Relaxed structures: Fm-3m Li2Se(110) on I-42d CuGaSe2(101)

4 cells of Li2Se(110) on 3 of CuGaSe2(101), with [1-11] along [1-3-1]; the film is strained by +3.9% and −0.3% in the plane and −0.8% along its normal. The learned potential PET-MAD placed the film on the substrate, for up to three pairs of terminations. DFT then relaxed up to 6 Å on each side of the interface, with the rest of the substrate held and the rest of the film rigid, and the same atoms of each slab alone.

The interface (30 Cu, 30 Ga, 72 Li and 96 Se atoms), relaxed in r2SCAN+rVV10:
228
Lattice="8.3915 6.1885 0 -8.3915 6.1885 0 0 0 56" pbc="T T F"
Se -6.977 5.305 6.914
Se -1.382 5.305 6.914
Se 4.212 5.305 6.914
Se 1.314 2.914 7.925
Se -1.483 9.103 7.925
Se 4.111 9.103 7.925
Ga -5.987 7.027 8.102
Ga -0.393 7.027 8.102
Ga 5.201 7.027 8.102
Ga -2.809 4.657 8.699
Ga 2.785 4.657 8.699
Ga -0.012 10.845 8.699
Se -4.11 6.612 9.478
Se 1.484 6.612 9.478
Se 7.079 6.612 9.478
Cu 0.112 2.336 9.918
Cu -2.685 8.524 9.918
Cu 2.91 8.524 9.918
Se -1.396 4.105 10.615
Se 4.198 4.105 10.615
Se 1.401 10.294 10.615
Cu -5.627 5.978 11.231
Cu -0.032 5.978 11.231
Cu 5.562 5.978 11.231
Se 1.394 1.666 11.849
Se -1.404 7.855 11.849
Se 4.191 7.855 11.849
Ga -2.797 3.527 12.49
Ga 2.797 3.527 12.49
Ga 0 9.715 12.49
Se -4.217 5.39 13.114
Se 1.377 5.39 13.114
Se 6.971 5.39 13.114
Ga 0 1.065 13.738
Ga -2.797 7.253 13.738
Ga 2.797 7.253 13.738
Se -1.399 2.938 14.381
Se -4.196 9.126 14.381
Se 1.399 9.126 14.381
Cu -5.594 4.791 14.985
Cu 0 4.791 14.985
Cu 5.594 4.791 14.985
Se -6.971 6.654 15.609
Se -1.377 6.654 15.609
Se 4.217 6.654 15.609
Cu -2.797 2.329 16.233
Cu 2.797 2.329 16.233
Cu 0 8.518 16.233
Se -4.196 4.183 16.837
Se 1.399 4.183 16.837
Se -1.399 10.371 16.837
Ga -2.797 6.055 17.48
Ga 2.797 6.055 17.48
Ga 0 12.244 17.48
Se -1.42 1.73 18.104
Se -4.217 7.919 18.104
Se 1.377 7.919 18.104
Ga 0 3.593 18.728
Ga -2.797 9.782 18.728
Ga 2.797 9.782 18.728
Se -6.993 5.466 19.371
Se -1.399 5.466 19.371
Se 4.196 5.466 19.371
Cu -5.594 7.32 19.976
Cu 0 7.32 19.976
Cu 5.594 7.32 19.976
Se 1.42 2.994 20.599
Se -1.377 9.183 20.599
Se 4.217 9.183 20.599
Cu -2.797 4.858 21.223
Cu 2.797 4.858 21.223
Cu 0 11.046 21.223
Se -4.196 6.711 21.828
Se 1.399 6.711 21.828
Se 6.993 6.711 21.828
Ga 0 2.396 22.471
Ga -2.797 8.584 22.471
Ga 2.797 8.584 22.471
Se -1.42 4.259 23.095
Se 4.174 4.259 23.095
Se 1.377 10.447 23.095
Ga -5.594 6.122 23.718
Ga 0 6.122 23.718
Ga 5.594 6.122 23.718
Se 1.399 1.806 24.361
Se -1.399 7.995 24.361
Se 4.196 7.995 24.361
Cu -2.797 3.66 24.966
Cu 2.797 3.66 24.966
Cu 0 9.848 24.966
Se -4.174 5.523 25.59
Se 1.42 5.523 25.59
Se 7.014 5.523 25.59
Cu -2.783 7.376 26.235
Cu 0.061 1.157 26.264
Cu 2.896 7.303 26.28
Se 1.494 9.204 26.714
Se -1.417 2.973 26.779
Se -4.21 9.229 26.804
Ga -0.025 4.863 27.411
Ga 5.531 4.932 27.401
Ga -5.559 4.884 27.457
Se -1.405 6.742 28.102
Se -6.864 6.826 28.107
Se 4.084 6.683 28.279
Ga 0.099 8.59 28.569
Ga -2.782 2.358 28.701
Ga 2.934 2.494 28.812
Se -1.203 10.587 29.043
Se -4.05 4.368 29.29
Se 1.292 4.288 29.36
Cu -0.328 0.364 29.458
Cu 2.607 6.128 30.24
Cu -2.533 6.162 30.172
Cu -0.858 4.12 30.491
Se -3.993 8.148 30.626
Se 1.271 8.134 30.568
Se -1.6 1.84 30.734
Cu 2.583 10.041 30.749
Cu -2.404 9.825 30.854
Li 4.856 6.599 32.309
Li 0.288 0.317 32.418
Se -1.671 5.346 32.384
Li -3.698 3.717 32.456
Li 0.657 3.675 32.481
Li 0.515 6.682 32.49
Li 0.437 9.703 32.53
Se 2.646 5.236 32.578
Li -3.961 6.674 32.606
Li 4.46 3.56 32.749
Se -5.94 5.148 32.691
Se -1.692 11.076 32.732
Se 0.42 2.053 34.488
Li -1.646 3.585 34.531
Se 4.68 8.259 34.5
Li 6.699 6.635 34.611
Li -1.652 6.739 34.603
Li 2.601 6.726 34.586
Se 0.459 8.185 34.644
Li 2.529 9.739 34.629
Li 2.529 3.598 34.663
Li -5.915 6.698 34.679
Se -3.805 8.175 34.707
Li -1.666 9.658 34.728
Li 0.422 0.481 36.694
Li -3.743 3.574 36.657
Li 0.428 3.577 36.673
Li 4.623 3.594 36.73
Se -5.864 5.118 36.724
Se -1.653 5.115 36.653
Se 2.542 5.134 36.705
Se 6.732 5.135 36.728
Li -3.766 6.636 36.726
Li 0.452 6.66 36.691
Li 4.644 6.689 36.676
Li 0.448 9.768 36.706
Se 0.439 2.031 38.79
Li -1.659 3.578 38.79
Li 2.537 3.578 38.79
Li -5.855 6.673 38.79
Li -1.659 6.673 38.79
Li 2.537 6.673 38.79
Li 6.733 6.672 38.79
Se -3.757 8.22 38.79
Se 0.439 8.22 38.79
Se 4.635 8.22 38.79
Li -1.659 9.767 38.79
Li 2.537 9.767 38.79
Li 0.439 0.484 40.879
Li -3.757 3.578 40.879
Li 0.439 3.578 40.879
Li 4.635 3.578 40.879
Se -5.855 5.125 40.879
Se -1.659 5.125 40.879
Se 2.537 5.125 40.879
Se 6.733 5.125 40.879
Li -3.757 6.673 40.879
Li 0.439 6.673 40.879
Li 4.635 6.673 40.879
Li 0.439 9.767 40.879
Se 0.439 2.031 42.969
Li -1.659 3.578 42.969
Li 2.537 3.578 42.969
Li -5.855 6.673 42.969
Li -1.659 6.673 42.969
Li 2.537 6.673 42.969
Li 6.733 6.672 42.969
Se -3.757 8.22 42.969
Se 0.439 8.22 42.969
Se 4.635 8.22 42.969
Li -1.659 9.767 42.969
Li 2.537 9.767 42.969
Li 0.439 0.48 45.045
Li -3.755 3.584 45.046
Li 0.441 3.584 45.046
Li 4.637 3.584 45.046
Se -5.854 5.125 45.023
Se -1.658 5.125 45.023
Se 2.538 5.125 45.023
Se 6.733 5.125 45.023
Li -3.756 6.669 45.045
Li 0.439 6.669 45.045
Li 4.635 6.669 45.045
Li 0.441 9.772 45.046
Li -1.658 3.591 47.112
Li 2.538 3.591 47.112
Li -5.851 6.661 47.113
Li -1.656 6.661 47.113
Li 2.54 6.661 47.113
Li 6.736 6.661 47.113
Li -1.658 9.779 47.112
Li 2.538 9.779 47.112
Se 0.442 2.03 47.173
Se -3.754 8.219 47.173
Se 0.442 8.219 47.173
Se 4.637 8.219 47.173
Li -3.751 3.782 49.06
Li 0.444 3.783 49.06
Li 4.64 3.783 49.06
Se -5.849 5.124 49.142
Se -1.653 5.124 49.142
Se 2.542 5.124 49.142
Se 6.738 5.124 49.142
Li -7.948 6.466 49.056
Li -3.752 6.466 49.056
Li 0.443 6.466 49.056
Li 4.639 6.466 49.056
Li 0.444 9.971 49.06

The strained slab of Fm-3m Li2Se(110) alone (72 Li and 36 Se atoms), relaxed in r2SCAN+rVV10:
108
Lattice="8.3915 6.1885 0 -8.3915 6.1885 0 0 0 30.24" pbc="T T F"
Li -3.748 3.778 6.939
Li 0.448 3.78 6.938
Li 4.643 3.78 6.941
Se -5.845 5.123 6.856
Se -1.649 5.125 6.856
Se 2.545 5.126 6.857
Se 6.742 5.125 6.858
Li -7.944 6.469 6.944
Li -3.749 6.47 6.943
Li 0.447 6.473 6.944
Li 4.643 6.47 6.949
Li 0.448 9.966 6.943
Se 0.445 2.03 8.827
Se -3.752 8.22 8.829
Se 0.445 8.221 8.829
Se 4.641 8.221 8.829
Li -1.655 3.589 8.887
Li 2.54 3.59 8.887
Li -5.849 6.661 8.887
Li -1.652 6.663 8.886
Li 2.542 6.666 8.886
Li 6.741 6.664 8.888
Li -1.655 9.78 8.889
Li 2.542 9.778 8.888
Li 0.443 0.482 10.956
Li -3.751 3.587 10.955
Li 0.444 3.584 10.954
Li 4.638 3.584 10.953
Se -5.85 5.127 10.978
Se -1.655 5.126 10.977
Se 2.54 5.126 10.977
Se 6.736 5.126 10.978
Li -3.754 6.672 10.955
Li 0.442 6.667 10.957
Li 4.637 6.668 10.955
Li 0.445 9.775 10.955
Se 0.442 2.032 13.032
Li -1.656 3.579 13.032
Li 2.539 3.579 13.032
Li -5.852 6.674 13.032
Li -1.656 6.674 13.032
Li 2.539 6.674 13.032
Li 6.735 6.674 13.032
Se -3.754 8.221 13.032
Se 0.442 8.221 13.032
Se 4.637 8.221 13.032
Li -1.656 9.768 13.032
Li 2.539 9.768 13.032
Li 0.442 0.485 15.121
Li -3.754 3.579 15.121
Li 0.442 3.579 15.121
Li 4.637 3.579 15.121
Se -5.852 5.127 15.121
Se -1.656 5.127 15.121
Se 2.539 5.127 15.121
Se 6.735 5.127 15.121
Li -3.754 6.674 15.121
Li 0.441 6.674 15.121
Li 4.637 6.674 15.121
Li 0.441 9.768 15.121
Se 0.442 2.032 17.21
Li -1.656 3.579 17.21
Li 2.539 3.579 17.21
Li -5.852 6.674 17.21
Li -1.656 6.674 17.21
Li 2.539 6.674 17.21
Li 6.735 6.674 17.21
Se -3.754 8.221 17.21
Se 0.442 8.221 17.21
Se 4.637 8.221 17.21
Li -1.656 9.768 17.21
Li 2.539 9.768 17.21
Li 0.442 0.482 19.286
Li -3.752 3.585 19.288
Li 0.444 3.585 19.288
Li 4.64 3.585 19.288
Se -5.851 5.126 19.265
Se -1.655 5.126 19.265
Se 2.54 5.126 19.265
Se 6.736 5.126 19.265
Li -3.754 6.67 19.286
Li 0.442 6.67 19.286
Li 4.638 6.67 19.286
Li 0.444 9.773 19.288
Se 0.444 2.032 21.415
Li -1.655 3.592 21.354
Li 2.541 3.592 21.354
Li -5.849 6.662 21.355
Li -1.653 6.662 21.355
Li 2.543 6.662 21.355
Li 6.738 6.662 21.355
Se -3.752 8.22 21.415
Se 0.444 8.22 21.415
Se 4.64 8.22 21.415
Li -1.655 9.78 21.354
Li 2.541 9.78 21.354
Li -3.749 3.784 23.302
Li 0.447 3.784 23.302
Li 4.643 3.784 23.302
Li -7.946 6.467 23.298
Li -3.75 6.467 23.298
Li 0.446 6.467 23.298
Li 4.642 6.467 23.298
Li 0.447 9.972 23.302
Se -5.846 5.125 23.384
Se -1.651 5.125 23.384
Se 2.545 5.125 23.384
Se 6.741 5.125 23.384

The interface (30 Cu, 30 Ga, 72 Li and 96 Se atoms), relaxed in r2SCAN+rVV10:
228
Lattice="8.3915 6.1885 0 -8.3915 6.1885 0 0 0 56" pbc="T T F"
Se -1.78 1.667 6.869
Se -4.577 7.855 6.869
Se 1.018 7.855 6.869
Cu -0.081 0.382 7.559
Cu -2.878 6.571 7.559
Cu 2.717 6.571 7.559
Cu -0.322 2.949 8.155
Cu -3.119 9.137 8.155
Cu 2.475 9.137 8.155
Se -6.889 5.226 8.452
Se -1.294 5.226 8.452
Se 4.3 5.226 8.452
Ga -5.51 7.199 8.961
Ga 0.085 7.199 8.961
Ga 5.679 7.199 8.961
Se 1.42 2.841 9.706
Se -1.377 9.029 9.706
Se 4.217 9.029 9.706
Ga -2.793 4.752 10.302
Ga 2.802 4.752 10.302
Ga 0.004 10.941 10.302
Se -4.199 6.607 10.941
Se 1.395 6.607 10.941
Se 6.989 6.607 10.941
Cu -0.005 2.265 11.544
Cu -2.803 8.454 11.544
Cu 2.792 8.454 11.544
Se -1.377 4.126 12.168
Se 4.217 4.126 12.168
Se 1.42 10.314 12.168
Cu -5.594 5.989 12.791
Cu 0 5.989 12.791
Cu 5.594 5.989 12.791
Se 1.399 1.654 13.396
Se -1.399 7.842 13.396
Se 4.196 7.842 13.396
Ga -2.797 3.527 14.039
Ga 2.797 3.527 14.039
Ga 0 9.715 14.039
Se -4.217 5.39 14.663
Se 1.377 5.39 14.663
Se 6.971 5.39 14.663
Ga 0 1.065 15.286
Ga -2.797 7.253 15.286
Ga 2.797 7.253 15.286
Se -1.399 2.938 15.93
Se -4.196 9.126 15.93
Se 1.399 9.126 15.93
Cu -5.594 4.791 16.534
Cu 0 4.791 16.534
Cu 5.594 4.791 16.534
Se -6.971 6.654 17.158
Se -1.377 6.654 17.158
Se 4.217 6.654 17.158
Cu -2.797 2.329 17.782
Cu 2.797 2.329 17.782
Cu 0 8.518 17.782
Se -4.196 4.183 18.386
Se 1.399 4.183 18.386
Se -1.399 10.371 18.386
Ga -2.797 6.055 19.029
Ga 2.797 6.055 19.029
Ga 0 12.244 19.029
Se -1.42 1.73 19.653
Se -4.217 7.919 19.653
Se 1.377 7.919 19.653
Ga 0 3.593 20.277
Ga -2.797 9.782 20.277
Ga 2.797 9.782 20.277
Se -6.993 5.466 20.92
Se -1.399 5.466 20.92
Se 4.196 5.466 20.92
Cu -5.594 7.32 21.524
Cu 0 7.32 21.524
Cu 5.594 7.32 21.524
Se 1.42 2.994 22.148
Se -1.377 9.183 22.148
Se 4.217 9.183 22.148
Cu -2.797 4.858 22.772
Cu 2.797 4.858 22.772
Cu 0 11.046 22.772
Se -4.196 6.711 23.376
Se 1.399 6.711 23.376
Se 6.993 6.711 23.376
Ga 0 2.396 24.019
Ga -2.797 8.584 24.019
Ga 2.797 8.584 24.019
Se -1.42 4.259 24.643
Se 4.174 4.259 24.643
Se 1.377 10.447 24.643
Ga -5.594 6.122 25.267
Ga 0 6.122 25.267
Ga 5.594 6.122 25.267
Se 1.418 1.82 25.896
Se -1.416 7.982 25.939
Se 4.221 8.007 25.898
Cu -2.792 3.679 26.525
Cu 0.008 9.82 26.507
Cu 2.904 3.599 26.599
Se 1.479 5.505 27.068
Se 6.982 5.469 27.115
Se -4.138 5.575 27.106
Cu -0.065 1.178 27.641
Cu 2.866 7.333 27.749
Cu -2.771 7.423 27.866
Se -1.359 3.074 28.348
Se 1.497 9.22 28.286
Se -4.24 9.187 28.581
Ga -5.595 4.965 28.923
Ga -0.029 5.057 28.873
Ga 5.604 4.912 29.035
Se -7.16 6.708 29.517
Se 4.222 6.805 29.642
Se -1.338 6.85 29.734
Ga -2.786 2.536 30.23
Ga 0.166 8.697 30.208
Ga 2.421 2.424 30.3
Se -4.054 4.555 30.687
Se 1.33 4.516 30.775
Se -1.216 10.621 30.785
Li 3.031 6.184 31.81
Li 0.004 0.248 31.936
Se 1.494 8.164 32.319
Se -2.027 1.95 32.441
Li -0.554 6.415 32.42
Li 0.053 3.317 32.605
Li -4.236 6.297 32.631
Se 2.173 1.754 32.709
Li 3.795 9.344 32.653
Li 4.206 3.249 32.75
Li -0.617 9.456 32.912
Se -2.422 7.88 33.025
Li 6.024 6.444 34.42
Se 3.886 5.046 34.478
Li -2.307 3.401 34.596
Se -0.227 4.888 34.642
Li 1.733 6.488 34.58
Li 1.926 3.429 34.692
Se -4.485 4.77 34.694
Li -6.532 6.346 34.689
Li 1.718 9.607 34.652
Se -0.291 11.146 34.685
Li -2.371 6.351 34.86
Li -2.423 9.57 34.852
Li -0.304 0.277 36.726
Se -2.369 1.803 36.681
Se 1.833 1.81 36.724
Li -4.466 3.308 36.744
Li -0.273 3.344 36.721
Li 3.929 6.458 36.658
Se 1.806 7.992 36.695
Li 3.901 3.35 36.769
Li -4.488 6.435 36.762
Li -0.256 6.453 36.754
Li -0.279 9.55 36.76
Se -2.389 7.996 36.854
Li -2.378 3.355 38.834
Li 1.818 3.355 38.834
Se -4.476 4.902 38.834
Se -0.28 4.902 38.834
Se 3.916 4.902 38.834
Li -6.573 6.45 38.834
Li -2.378 6.45 38.834
Li 1.818 6.45 38.834
Li 6.014 6.45 38.834
Li -2.378 9.544 38.834
Li 1.818 9.544 38.834
Se -0.28 11.091 38.834
Li -0.28 0.261 40.923
Se -2.378 1.808 40.923
Se 1.818 1.808 40.923
Li -4.476 3.355 40.923
Li -0.28 3.355 40.923
Li 3.916 3.355 40.923
Li -4.476 6.45 40.923
Li -0.28 6.45 40.923
Li 3.916 6.45 40.923
Se -2.378 7.997 40.923
Se 1.818 7.997 40.923
Li -0.28 9.544 40.923
Li -2.378 3.355 43.012
Li 1.818 3.355 43.012
Se -4.476 4.902 43.012
Se -0.28 4.902 43.012
Se 3.916 4.902 43.012
Li -6.573 6.45 43.012
Li -2.378 6.45 43.012
Li 1.818 6.45 43.012
Li 6.014 6.45 43.012
Li -2.378 9.544 43.012
Li 1.818 9.544 43.012
Se -0.28 11.091 43.012
Li -0.278 0.267 45.09
Se -2.377 1.808 45.067
Se 1.819 1.808 45.067
Li -4.475 3.352 45.088
Li -0.28 3.352 45.088
Li 3.916 3.352 45.088
Li -4.473 6.455 45.09
Li -0.278 6.455 45.09
Li 3.918 6.455 45.09
Se -2.377 7.996 45.067
Se 1.819 7.996 45.067
Li -0.279 9.54 45.088
Li -2.374 3.344 47.157
Li 1.821 3.344 47.157
Se -4.473 4.902 47.217
Se -0.277 4.902 47.217
Se 3.919 4.902 47.217
Li -6.572 6.462 47.155
Li -2.376 6.462 47.155
Li 1.819 6.462 47.155
Li 6.015 6.462 47.155
Li -2.374 9.532 47.157
Li 1.821 9.532 47.157
Se -0.277 11.09 47.217
Li -0.274 0.465 49.104
Li -0.275 3.149 49.1
Li 3.92 3.149 49.1
Li -4.47 6.654 49.104
Li -0.274 6.654 49.104
Li 3.921 6.654 49.104
Li -0.275 9.337 49.1
Li 3.92 9.337 49.1
Se -2.372 1.807 49.186
Se 1.824 1.807 49.186
Se -2.372 7.995 49.186
Se 1.824 7.995 49.186
